Relaxed surfaces of ThPCuSe (P3m1)

Miller indices refer to the conventional cell with roughly a = 4.1 Å, c = 6.3 Å. A slab's termination, or an adsorbate's site, needn't be the most stable one. Unless it was free, the lattice is the bulk crystal's, which may come from another functional.

A (0001) slab (2 Cu, 2 P, 2 Se and 2 Th atoms), relaxed in r2SCAN with the first 3 atoms held:
8
Lattice="4.0994 0 0 -2.0497 3.5502 0 0 0 25.9372" pbc="T T F"
P 2.05 1.183 11.188
Cu 0 2.367 11.721
Se 0 2.367 14.217
Se 0 2.367 7.83
Th 0 0 9.494
Th 0 0 15.919
P 2.05 1.183 17.651
Cu 0 2.367 17.918

A (11-20) slab (7 Cu, 7 P, 7 Se and 7 Th atoms), relaxed in r2SCAN:
28
Lattice="6.4067 0 0 0 7.1003 0 0 0 27.9181" pbc="T T F"
Se 4.698 4.977 7.63
Th 0.168 0.034 7.879
P 1.595 2.331 7.955
Cu 2.504 4.372 8.477
Se 4.652 1.121 9.672
Th 6.253 3.588 9.74
P 1.585 5.944 9.924
Cu 2.092 1.194 9.982
Th 6.275 0.028 11.915
P 1.467 2.404 11.918
Se 4.529 4.755 11.881
Cu 2.026 4.732 11.954
Cu 2 1.21 13.959
Se 4.503 1.196 13.959
Th 6.246 3.571 13.959
P 1.482 5.947 13.959
Th 6.275 0.028 16.003
P 1.467 2.404 16
Cu 2.026 4.732 15.964
Se 4.529 4.755 16.037
Cu 2.092 1.194 17.936
P 1.585 5.944 17.995
Se 4.652 1.121 18.246
Th 6.253 3.588 18.178
Cu 2.504 4.372 19.441
Th 0.168 0.034 20.039
P 1.595 2.331 19.963
Se 4.698 4.977 20.288

A (10-13) slab (7 Cu, 7 P, 7 Se and 7 Th atoms), relaxed in r2SCAN with the first 9 atoms held:
28
Lattice="4.0994 0 0 2.0497 12.4289 0 0 0 28.2749" pbc="T T F"
Th 2.05 9.626 12.363
Cu 4.099 0.337 12.991
P 4.099 11.478 13.145
Se 2.05 4.666 13.3
Th 4.099 6.584 14.193
Cu 4.099 9.724 14.821
P 2.05 8.436 14.975
Se 4.099 1.624 15.13
Th 2.05 3.542 16.023
Se 2.05 1.402 7.766
Th 4.099 3.247 8.753
P 2.05 5.002 9.561
Se 2.05 10.664 9.673
Cu 4.099 5.817 10.075
Th 2.05 0.168 10.418
Cu 2.05 3.239 11.187
P 4.099 2.009 11.302
Se 4.099 7.693 11.521
Cu 2.05 6.69 16.724
P 4.099 5.371 16.866
Se 4.099 10.89 17.01
Th 4.099 0.441 17.776
Cu 4.099 3.486 18.339
P 2.05 2.292 18.683
Se 2.05 7.808 19.056
Th 4.099 9.7 19.592
Cu 2.05 0.345 20.078
P 2.05 11.605 20.349

A (10-12) slab (7 Cu, 7 P, 7 Se and 7 Th atoms), relaxed in r2SCAN with the first 12 atoms held:
28
Lattice="4.0994 0 0 0 9.5635 0 0 0 30.8125" pbc="T T F"
Se 2.05 6.503 12.567
Cu 0 2.195 13.092
Th 0 8.557 13.076
P 2.05 0.96 13.489
Se 0 3.868 14.945
Th 2.05 5.921 15.454
Cu 2.05 9.123 15.47
P 0 7.888 15.868
Se 2.05 1.232 17.323
Th 0 3.285 17.832
Cu 0 6.487 17.848
P 2.05 5.252 18.246
Se 2.05 2.241 7.778
Th 0 4.252 8.366
P 2.05 6.129 8.801
Cu 0 7.029 9.15
Se 0 9.145 10.203
Th 2.05 1.628 10.641
Cu 2.05 4.754 10.763
P 0 3.564 11.124
Se 0 8.097 19.737
Th 2.05 0.654 20.156
Cu 2.05 3.876 20.286
P 0 2.596 20.653
Se 2.05 5.44 22.313
Cu 0 0.961 22.426
Th 0 7.411 22.488
P 2.05 9.415 22.905
